Relaxed point defects in Hf2Rh3In2 (R3m)

Each is one defect in a periodic cell, named by the atoms that it adds and removes. Nearby atoms may have rearranged, and its site needn't be the most stable one. Unless it was free, the lattice is the bulk crystal's, which may come from another functional.

One In vacancy (Hf14In13Rh21), relaxed in r2SCAN:
48
Lattice="-2.2604 -6.5252 7.2818 -6.7811 -1.305 -7.2818 4.5208 -5.2201 -7.2818" pbc="T T T"
In -2.26 -6.525 -11.752
Hf -2.221 -9.159 -10.042
Hf -4.561 -5.243 -10.042
Hf 0.001 -5.174 -10.042
Rh -2.26 -6.525 -9.023
In -4.529 -7.838 -8.311
In 0.01 -7.833 -8.311
In -2.263 -3.905 -8.311
Rh -2.266 -9.135 -7.276
Rh -4.518 -5.215 -7.276
Rh 0.003 -5.225 -7.276
Hf -4.553 -10.431 -6.305
Hf 2.268 -6.557 -6.305
Hf -2.26 -6.525 -6.283
Hf -4.497 -2.587 -6.305
Rh -2.273 -11.73 -5.505
Rh -4.523 -7.823 -5.516
Rh -0.005 -7.836 -5.516
Rh -6.761 -3.912 -5.505
Rh -2.253 -3.917 -5.516
Rh 2.253 -3.934 -5.505
In -2.276 -9.129 -4.469
In -4.508 -5.21 -4.469
In 0.003 -5.237 -4.469
Hf -4.487 -7.801 -2.756
Hf -0.042 -7.816 -2.756
Hf -2.252 -3.959 -2.756
Rh -6.793 -9.14 -1.766
Rh 2.27 -9.143 -1.766
Rh -2.258 -1.292 -1.766
Rh -2.263 -9.046 -1.737
Rh -4.442 -5.262 -1.737
Rh -0.076 -5.268 -1.737
In 0.002 -10.428 -1.01
In -6.772 -6.533 -1.01
In -0.012 -2.614 -1.01
Rh -4.488 -7.815 -0.008
Rh -0.029 -7.809 -0.008
Rh -2.264 -3.951 -0.008
Hf -2.252 -9.134 1.011
Hf -4.524 -5.228 1.011
Hf -0.005 -5.214 1.011
Rh -2.26 -6.525 1.689
In -4.545 -7.843 2.803
In 0.023 -7.845 2.803
In -2.259 -3.888 2.803
Hf -2.26 -6.525 4.444
Rh -2.26 -6.525 7.27
